Relaxed point defects in Bi3Al5O12 (Ia-3d)

Each is one defect in a periodic cell, named by the atoms that it adds and removes. Nearby atoms may have rearranged, and its site needn't be the most stable one. Unless it was free, the lattice is the bulk crystal's, which may come from another functional.

Cr in place of one Bi atom (Al20Bi11CrO48, charge +3, atomic moments summing to 3.6 μB), loosely relaxed in r2SCAN:
80
Lattice="6.1343 6.1343 -6.1343 6.1343 6.1343 6.1343 6.1343 -6.1343 -6.1343" pbc="T T T"
O 12.113 0.538 -10.467
Al 10.903 0.005 -9.251
Al 9.217 3.058 -9.2
Al 15.27 3.051 -9.186
O 13.494 2.69 -8.809
O 9.736 1.237 -8.631
Al 12.25 3.102 -7.655
O 8.667 3.453 -7.401
O 7.938 -0.39 -6.732
O 11.725 1.785 -6.569
O 6.74 -4.335 -6.542
O 12.806 4.35 -6.51
Al 9.219 -1.522 -6.184
Bi 9.303 1.496 -6.229
Al 9.236 4.549 -6.116
Bi 15.292 4.603 -6.145
Al 6.145 6.13 -6.134
Al 12.236 6.14 -6.112
O 10.554 -0.422 -5.785
O 6.661 1.792 -5.765
O 14.047 6.567 -5.549
O 7.941 5.589 -5.383
O 8.633 -2.608 -4.888
O 9.828 3.413 -4.882
O 14.793 2.709 -4.85
Al 6.087 3.059 -4.657
Bi 12.263 3.101 -4.569
Bi 6.218 -3.029 -4.549
O 6.565 -0.597 -4.328
O 11.769 5.589 -4.3
O 12.643 0.611 -4.239
O 8.778 1.269 -3.626
O 7.399 3.703 -3.616
O 15.833 4.901 -3.598
O 9.272 7.292 -3.65
O 4.891 2.476 -3.491
Cr 7.672 5.674 -3.462
O 13.532 8.628 -3.446
Bi 4.598 0.032 -3.06
Al 7.672 -0.009 -3.054
Al 9.175 3.048 -3.097
Al 3.099 3.083 -3.062
Bi 13.818 6.099 -3.068
Al 10.572 6.181 -3.096
Bi 10.713 0.115 -2.912
O 4.863 -2.478 -2.679
O 9.282 4.954 -2.69
O 10.969 2.57 -2.593
O 13.555 3.668 -2.631
O 8.825 -1.23 -2.459
O 2.671 1.274 -2.497
O 6.22 5.51 -2.192
O 6.541 0.574 -1.796
O 11.734 6.71 -1.821
Bi 12.192 9.128 -1.557
Bi 6.17 3.041 -1.54
Al 12.289 3.089 -1.506
O 8.588 2.679 -1.281
O 3.673 3.454 -1.263
O 9.757 8.769 -1.259
O 4.298 -0.418 -0.568
O 10.479 0.467 -0.548
O 11.713 4.351 -0.4
O 7.955 6.548 -0.362
Bi 3.074 1.556 0.027
Al 9.169 1.561 0.001
Al 12.251 6.129 -0.004
Bi 9.104 4.662 0.117
Al 6.23 6.192 0.13
Al 9.216 7.683 0.054
O 5.528 1.808 0.413
O 6.713 4.336 0.445
O 11.656 10.465 0.368
O 10.469 6.535 0.622
O 9.751 2.654 1.278
Al 6.125 3.047 1.544
O 8.765 4.875 2.467
O 4.827 3.499 2.669
Al 7.671 6.15 3.098
O 6.592 5.562 4.389

Cr in place of one Bi atom (Al20Bi11CrO48, charge +1, atomic moments summing to 1.8 μB), loosely relaxed in r2SCAN:
80
Lattice="6.1343 6.1343 -6.1343 6.1343 6.1343 6.1343 6.1343 -6.1343 -6.1343" pbc="T T T"
O 12.209 0.576 -10.355
Al 10.896 0.027 -9.245
Al 9.233 3.049 -9.215
O 9.702 1.241 -8.677
O 13.507 2.355 -8.668
Al 12.216 3.071 -7.626
O 8.665 3.438 -7.432
O 7.921 -0.422 -6.732
O 6.704 -4.307 -6.59
O 11.65 1.811 -6.511
O 12.805 4.348 -6.544
Al 9.183 -1.558 -6.16
Al 9.222 4.588 -6.187
Al 12.286 0.027 -6.126
Bi 9.202 1.52 -6.147
Bi 15.392 4.628 -6.068
Al 6.206 6.118 -6.129
O 6.672 1.786 -5.777
O 7.966 5.713 -5.783
O 10.492 -0.459 -5.626
O 14.066 6.546 -5.554
O 8.581 -2.63 -4.856
O 14.798 2.671 -4.86
O 9.751 3.505 -4.875
Bi 6.179 -3.077 -4.63
Al 6.111 3.024 -4.625
Bi 12.194 3.161 -4.579
O 12.699 0.567 -4.356
O 6.55 -0.556 -4.346
O 11.736 5.566 -4.318
O 8.829 1.225 -3.667
O 15.869 4.899 -3.652
O 4.858 2.459 -3.485
O 7.364 3.433 -3.495
O 9.349 7.369 -3.545
O 13.553 8.622 -3.506
Bi 10.733 -0.101 -3.153
Al 9.195 -3.063 -3.072
Bi 4.601 -0.009 -3.09
Al 7.676 -0.002 -3.089
Al 3.084 3.078 -3.067
Al 9.116 3.066 -3.105
Al 10.567 6.14 -3.065
Bi 13.802 6.148 -3.058
O 4.89 -2.487 -2.662
O 13.534 3.669 -2.674
O 10.937 2.694 -2.647
Cr 7.672 6.547 -2.624
O 8.763 -1.293 -2.518
O 2.624 1.262 -2.478
O 9.205 5.078 -2.496
O 6.025 5.732 -1.875
O 6.582 0.621 -1.816
O 11.769 6.655 -1.834
Bi 6.203 2.99 -1.598
Al 12.26 3.112 -1.549
Bi 12.28 9.211 -1.548
O 8.616 2.634 -1.261
O 3.625 3.505 -1.303
O 9.821 8.822 -1.28
O 7.965 6.671 -0.664
O 4.349 -0.41 -0.611
O 10.518 0.429 -0.452
O 11.689 4.33 -0.386
Bi 2.995 1.479 -0.058
Al 6.12 0.015 -0.001
Al 9.21 1.527 0.015
Bi 9.151 4.599 0.008
Al 12.241 6.135 -0.02
Al 9.257 7.725 0
O 5.596 1.796 0.408
O 6.754 4.365 0.411
O 11.716 10.464 0.42
O 10.45 6.555 0.581
O 9.798 2.666 1.253
Al 6.163 3.067 1.495
O 8.783 4.867 2.488
O 4.853 3.605 2.591
Al 7.659 6.127 3.06
O 6.508 5.536 4.285

Cr in place of one Bi atom (Al20Bi11CrO48, charge -1, atomic moments summing to 3.5 μB), loosely relaxed in r2SCAN:
80
Lattice="6.1343 6.1343 -6.1343 6.1343 6.1343 6.1343 6.1343 -6.1343 -6.1343" pbc="T T T"
O 12.054 0.513 -10.387
Al 10.841 -0.016 -9.177
Al 15.288 3.045 -9.193
O 13.517 2.626 -8.771
O 9.672 1.238 -8.632
Al 12.262 3.085 -7.648
O 8.641 3.459 -7.412
O 7.927 -0.414 -6.726
O 6.707 -4.338 -6.553
O 11.685 1.801 -6.554
O 12.818 4.339 -6.511
Al 9.193 -1.535 -6.152
Bi 9.228 1.525 -6.158
Al 9.208 4.581 -6.155
Bi 15.347 4.617 -6.116
Al 6.174 6.126 -6.119
O 6.682 1.784 -5.739
O 10.476 -0.43 -5.593
O 7.956 5.685 -5.599
O 14.057 6.554 -5.554
O 8.617 -2.624 -4.874
O 14.774 2.686 -4.858
O 9.772 3.479 -4.872
Al 6.115 3.04 -4.618
Bi 12.245 3.081 -4.581
Bi 6.171 -3.101 -4.541
O 6.558 -0.572 -4.335
O 12.652 0.573 -4.305
O 11.794 5.562 -4.307
O 9.494 7.393 -3.686
O 8.785 1.257 -3.638
O 15.798 4.89 -3.633
O 4.855 2.489 -3.493
O 7.37 3.585 -3.514
O 13.531 8.606 -3.478
Cr 7.655 5.901 -3.296
Bi 4.59 0 -3.063
Al 7.664 -0.004 -3.061
Bi 10.726 -0.004 -3.065
Al 3.069 3.066 -3.057
Al 9.151 3.078 -3.071
Bi 13.796 6.129 -3.066
Al 10.615 6.155 -3.078
O 4.855 -2.493 -2.632
O 10.974 2.566 -2.625
O 13.534 3.643 -2.641
O 9.404 4.944 -2.552
O 8.807 -1.245 -2.485
O 2.644 1.266 -2.522
O 6.545 0.541 -1.797
O 5.841 5.515 -1.812
O 11.787 6.698 -1.824
Bi 6.126 3.154 -1.567
Al 12.267 3.078 -1.511
Bi 12.233 9.172 -1.536
O 8.619 2.641 -1.266
O 3.64 3.495 -1.275
O 9.773 8.778 -1.262
O 4.334 -0.429 -0.572
O 10.487 0.435 -0.497
O 11.696 4.351 -0.429
O 7.94 6.562 -0.435
Al 6.119 0.005 0.005
Al 9.192 1.547 0.016
Bi 9.153 4.66 -0.034
Al 6.171 6.139 -0.018
Al 12.25 6.121 -0.003
Al 9.197 7.683 0.023
Bi 3.069 1.498 0.093
O 5.551 1.789 0.431
O 6.708 4.323 0.447
O 11.689 10.458 0.416
O 10.469 6.564 0.581
O 9.764 2.633 1.288
Al 6.131 3.046 1.536
O 8.764 4.859 2.498
O 4.85 3.609 2.641
Al 9.209 3.059 3.058
Al 7.664 6.134 3.069
O 6.542 5.56 4.331

Cr in place of one Bi atom (Al20Bi11CrO48, charge -3, atomic moments summing to 3.5 μB), loosely relaxed in r2SCAN:
80
Lattice="6.1343 6.1343 -6.1343 6.1343 6.1343 6.1343 6.1343 -6.1343 -6.1343" pbc="T T T"
O 12.055 0.506 -10.384
O 9.801 -1.304 -9.667
Al 15.282 3.086 -9.169
Al 10.884 0.005 -9.136
O 13.507 2.65 -8.772
O 9.735 1.265 -8.651
Al 12.222 3.075 -7.674
O 8.651 3.471 -7.43
O 7.95 -0.426 -6.673
O 11.708 1.787 -6.591
O 12.738 4.408 -6.636
O 6.69 -4.377 -6.515
Bi 9.289 1.521 -6.222
Al 9.2 4.587 -6.163
Al 9.21 -1.534 -6.147
Al 6.147 6.086 -6.103
Bi 15.152 4.631 -5.9
O 6.674 1.765 -5.747
O 10.508 -0.436 -5.621
O 7.96 5.685 -5.558
O 8.603 -2.62 -4.88
O 9.741 3.489 -4.899
Al 6.127 3.021 -4.625
Bi 12.486 3.326 -4.568
Bi 6.182 -3.076 -4.545
O 11.651 5.672 -4.384
O 6.567 -0.591 -4.336
O 12.668 0.507 -4.298
O 9.465 7.44 -3.676
O 8.808 1.264 -3.648
O 4.894 2.443 -3.473
O 7.38 3.558 -3.525
O 13.521 8.679 -3.498
Cr 7.622 5.887 -3.33
Bi 13.795 5.895 -3.309
Bi 4.592 -0.022 -3.087
Al 7.68 0.008 -3.085
Al 9.188 3.093 -3.123
Al 10.569 6.201 -3.07
Bi 10.741 0.04 -3.033
Al 3.134 3.008 -2.989
O 4.836 -2.49 -2.666
O 10.985 2.59 -2.612
O 9.382 4.962 -2.577
O 8.806 -1.231 -2.534
O 2.669 1.221 -2.481
O 13.62 3.533 -2.478
O 6.54 0.592 -1.844
O 5.925 5.541 -1.812
O 11.731 6.675 -1.812
Bi 6.172 3.152 -1.572
Bi 12.199 9.117 -1.552
Al 12.259 3.028 -1.478
O 8.646 2.674 -1.309
O 9.766 8.763 -1.268
O 3.704 3.47 -1.234
O 4.297 -0.401 -0.627
O 10.481 0.444 -0.477
O 11.712 4.33 -0.42
O 7.972 6.571 -0.423
Al 6.064 0.073 -0.06
Al 9.21 1.582 -0.032
Bi 9.152 4.665 -0.03
Al 12.292 6.105 -0.039
Al 6.202 6.167 0.006
Al 9.254 7.663 0.013
Bi 3.056 1.511 0.112
O 5.508 1.837 0.402
O 6.739 4.322 0.425
O 11.733 10.438 0.425
O 7.856 0.57 0.48
O 10.503 6.533 0.578
O 9.757 2.649 1.261
O 8.735 8.707 1.34
Al 6.128 3.072 1.525
O 8.781 4.866 2.475
O 4.841 3.619 2.629
Al 9.183 3.038 3.038
Al 7.667 6.113 3.077
O 6.555 5.563 4.353

Cr in place of one Bi atom (Al20Bi11CrO48, charge -2, atomic moments summing to 4.2 μB), relaxed in r2SCAN:
80
Lattice="6.1343 6.1343 -6.1343 6.1343 6.1343 6.1343 6.1343 -6.1343 -6.1343" pbc="T T T"
O 12.062 0.504 -10.413
Al 9.183 -3.053 -9.176
Al 10.855 -0.017 -9.204
O 13.521 2.618 -8.762
O 9.748 1.281 -8.685
Al 12.269 3.096 -7.645
O 8.683 3.532 -7.45
O 7.889 -0.5 -6.662
O 11.697 1.813 -6.565
O 6.713 -4.345 -6.549
O 12.819 4.352 -6.51
Bi 9.139 1.519 -6.253
Al 12.299 0.033 -6.172
Al 9.202 -1.555 -6.124
Al 9.231 4.593 -6.146
Bi 15.37 4.623 -6.084
Al 6.18 6.114 -6.139
Al 12.275 6.152 -6.113
O 6.632 1.738 -5.676
O 10.474 -0.428 -5.617
O 7.969 5.682 -5.575
O 14.069 6.57 -5.579
O 9.756 3.471 -4.88
O 8.633 -2.639 -4.846
O 14.771 2.689 -4.845
Al 6.085 3.036 -4.612
Bi 12.224 3.114 -4.568
Bi 6.175 -3.107 -4.544
O 6.549 -0.6 -4.308
O 12.652 0.579 -4.318
O 11.77 5.579 -4.309
O 9.505 7.391 -3.68
O 8.786 1.238 -3.629
O 15.816 4.886 -3.61
O 13.574 8.681 -3.576
O 4.836 2.498 -3.477
O 7.357 3.549 -3.519
Cr 7.622 5.879 -3.333
Bi 10.735 -0.044 -3.094
Al 9.143 3.053 -3.087
Al 10.586 6.121 -3.08
Bi 4.594 0.016 -3.05
Al 7.667 -0.012 -3.049
Bi 13.786 6.243 -2.951
Al 9.167 9.166 -3.029
O 4.875 -2.462 -2.643
O 10.962 2.572 -2.625
O 13.522 3.614 -2.622
O 9.362 4.925 -2.573
O 8.808 -1.254 -2.476
O 2.647 1.267 -2.518
O 6.551 0.555 -1.793
O 5.867 5.532 -1.842
O 11.694 6.624 -1.776
Bi 6.13 3.133 -1.566
Al 12.256 3.064 -1.505
Bi 12.34 9.066 -1.547
O 8.608 2.638 -1.273
O 3.642 3.493 -1.261
O 9.763 8.768 -1.249
O 4.346 -0.409 -0.556
O 10.494 0.434 -0.498
O 11.667 4.32 -0.404
O 7.943 6.571 -0.441
Al 9.202 1.554 0.006
Bi 9.143 4.652 -0.045
Al 12.219 6.081 0.029
Al 9.193 7.688 0.035
Bi 3.082 1.512 0.098
O 5.551 1.804 0.431
O 6.696 4.353 0.417
O 11.709 10.453 0.415
O 10.444 6.548 0.617
O 9.795 2.653 1.262
Al 6.124 3.085 1.511
O 8.78 4.892 2.47
O 4.856 3.61 2.635
Al 9.237 3.095 3.021
Al 7.661 6.15 3.06
O 6.561 5.578 4.328

Cr in place of one Bi atom (Al20Bi11CrO48, atomic moments summing to 2.7 μB), loosely relaxed in r2SCAN:
80
Lattice="6.1343 6.1343 -6.1343 6.1343 6.1343 6.1343 6.1343 -6.1343 -6.1343" pbc="T T T"
O 12.087 0.609 -10.425
Al 9.215 -3.051 -9.197
Al 10.878 0.029 -9.237
O 9.686 1.25 -8.668
O 13.49 2.404 -8.699
Al 12.221 3.085 -7.634
O 8.656 3.446 -7.423
O 7.918 -0.429 -6.716
O 6.711 -4.311 -6.597
O 11.665 1.815 -6.524
O 12.812 4.354 -6.548
Al 9.214 4.595 -6.178
Al 9.183 -1.556 -6.144
Al 12.281 0.015 -6.143
Bi 9.197 1.518 -6.142
Bi 15.385 4.622 -6.086
Al 6.189 6.123 -6.121
O 6.678 1.795 -5.77
O 7.955 5.713 -5.747
O 10.485 -0.449 -5.624
O 14.066 6.549 -5.544
O 8.603 -2.654 -4.855
O 14.792 2.671 -4.858
O 9.766 3.5 -4.884
Bi 6.129 -3.133 -4.624
Al 6.117 3.037 -4.623
Bi 12.218 3.131 -4.593
O 12.705 0.566 -4.361
O 6.546 -0.541 -4.344
O 11.761 5.57 -4.313
O 8.824 1.239 -3.664
O 15.844 4.901 -3.64
O 4.851 2.475 -3.499
O 7.375 3.461 -3.503
O 9.366 7.345 -3.49
O 13.553 8.632 -3.512
Al 3.085 -3.071 -3.081
Al 9.188 -3.06 -3.067
Bi 4.599 -0.003 -3.085
Al 7.673 0.008 -3.088
Bi 10.733 -0.033 -3.11
Al 9.141 3.1 -3.094
Al 10.597 6.113 -3.051
Bi 13.808 6.149 -3.062
O 4.878 -2.488 -2.659
O 10.967 2.594 -2.653
O 13.537 3.674 -2.665
Cr 7.694 6.572 -2.62
O 8.766 -1.28 -2.515
O 2.623 1.272 -2.479
O 9.351 4.949 -2.48
O 5.984 5.722 -1.876
O 6.578 0.602 -1.81
O 11.786 6.677 -1.828
Bi 6.196 3.027 -1.608
Al 12.264 3.102 -1.552
Bi 12.274 9.209 -1.562
O 8.622 2.627 -1.259
O 3.618 3.499 -1.288
O 9.803 8.828 -1.265
O 7.983 6.656 -0.668
O 4.35 -0.418 -0.605
O 10.497 0.428 -0.51
O 11.665 4.338 -0.425
Bi 3.004 1.471 -0.061
Bi 9.204 4.593 -0.055
Al 6.12 0.018 0.002
Al 9.203 1.526 0.012
Al 12.251 6.133 -0.015
Al 9.254 7.719 0.01
O 5.582 1.793 0.419
O 6.736 4.36 0.402
O 11.7 10.466 0.418
O 10.459 6.558 0.574
O 9.8 2.653 1.253
Al 6.152 3.07 1.496
O 8.79 4.869 2.504
O 4.852 3.596 2.603
Al 7.667 6.127 3.058
O 6.516 5.551 4.289

Cr in place of one Bi atom (Al20Bi11CrO48, charge +2, atomic moments summing to 0.9 μB), loosely relaxed in r2SCAN:
80
Lattice="6.1343 6.1343 -6.1343 6.1343 6.1343 6.1343 6.1343 -6.1343 -6.1343" pbc="T T T"
O 12.096 0.498 -10.47
Al 10.885 0 -9.246
Al 9.218 3.05 -9.204
Al 15.284 3.041 -9.189
O 13.504 2.681 -8.807
O 9.73 1.233 -8.626
Al 12.252 3.093 -7.656
O 8.652 3.478 -7.413
O 7.939 -0.405 -6.743
O 11.727 1.782 -6.57
O 6.744 -4.331 -6.536
O 12.812 4.352 -6.521
Al 9.219 -1.524 -6.189
Bi 9.3 1.497 -6.228
Al 9.24 4.555 -6.124
Bi 15.285 4.602 -6.149
Al 12.238 6.139 -6.108
O 10.557 -0.439 -5.78
O 6.661 1.788 -5.764
O 14.046 6.57 -5.555
O 7.943 5.587 -5.376
O 8.629 -2.602 -4.888
O 9.831 3.441 -4.873
O 14.8 2.71 -4.849
Al 6.075 3.043 -4.656
Bi 6.215 -2.996 -4.553
Bi 12.251 3.111 -4.569
O 6.578 -0.605 -4.33
O 11.776 5.583 -4.305
O 12.633 0.612 -4.234
O 9.361 7.351 -3.667
O 8.775 1.267 -3.618
O 7.399 3.685 -3.627
O 15.826 4.893 -3.586
O 4.894 2.467 -3.478
Cr 7.626 5.623 -3.466
O 13.529 8.627 -3.449
Bi 4.591 0.033 -3.066
Al 9.184 3.04 -3.095
Al 3.098 3.078 -3.061
Bi 13.814 6.092 -3.051
Al 10.586 6.19 -3.103
Al 7.665 -0.007 -3.049
Bi 10.705 0.08 -2.919
O 4.861 -2.49 -2.675
O 9.259 4.975 -2.734
O 10.974 2.589 -2.592
O 13.551 3.671 -2.635
O 8.817 -1.233 -2.46
O 2.663 1.27 -2.507
O 6.202 5.502 -2.198
O 6.541 0.59 -1.793
O 11.74 6.69 -1.817
Bi 6.191 3.019 -1.525
Al 12.295 3.092 -1.502
Bi 12.217 9.137 -1.544
O 8.577 2.661 -1.296
O 3.664 3.447 -1.263
O 9.758 8.768 -1.261
O 4.303 -0.409 -0.562
O 10.481 0.477 -0.558
O 11.732 4.343 -0.383
O 7.949 6.563 -0.346
Al 12.266 0.005 -0.003
Bi 3.059 1.563 0.041
Al 9.169 1.566 -0.001
Al 12.253 6.127 -0.006
Bi 9.101 4.663 0.121
Al 6.229 6.198 0.141
Al 9.222 7.683 0.056
O 5.538 1.818 0.418
O 6.717 4.341 0.447
O 11.666 10.459 0.37
O 10.478 6.545 0.62
O 9.754 2.64 1.284
Al 6.128 3.062 1.551
O 8.75 4.873 2.46
O 4.837 3.552 2.671
Al 7.665 6.151 3.098
O 6.589 5.57 4.393
